Relaxed structures: Pm-3m LaAlO3(110) on Fm-3m ZrO2(110)

1 cell of LaAlO3(110) on 1 of ZrO2(110), with [001] along [1-10]; the film is strained by −4.8% and −4.8% in the plane and +2.7% along its normal. The learned potential PET-MAD placed the film on the substrate, for up to three pairs of terminations. DFT then relaxed up to 6 Å on each side of the interface, with the rest of the substrate held and the rest of the film rigid, and the same atoms of each slab alone.

The strained slab of Pm-3m LaAlO3(110) alone (7 Al, 7 La and 21 O atoms), relaxed in r2SCAN+rVV10:
35
Lattice="3.5926 0 0 0 5.0807 0 0 0 32" pbc="T T F"
O 0.001 4.783 6.663
O 1.797 1.47 7.515
La 1.797 3.854 7.673
Al 0.001 1.144 7.784
O 0.001 2.547 9.051
O 0.001 0.069 9.228
La 1.797 1.285 10.536
Al 0.001 3.807 10.489
O 1.797 3.806 10.505
O 0.001 2.528 11.861
O 0.001 5.063 11.91
Al 0.001 1.276 13.258
O 1.797 1.276 13.258
La 1.797 3.817 13.258
O 0.001 0.006 14.629
O 0.001 2.546 14.629
La 1.797 1.276 16
Al 0.001 3.817 16
O 1.797 3.817 16
O 0.001 0.006 17.371
O 0.001 2.546 17.371
Al 0.001 1.276 18.742
O 1.797 1.276 18.742
La 1.797 3.817 18.742
O 0.002 2.532 20.125
O 0.002 5.065 20.084
La 1.794 1.287 21.435
Al 0.001 3.806 21.499
O 1.797 3.808 21.478
O 0.002 0.071 22.756
O 0.002 2.546 22.923
Al 0.002 1.149 24.202
La 1.796 3.863 24.285
O 1.797 1.474 24.488
O 3.592 4.775 25.32
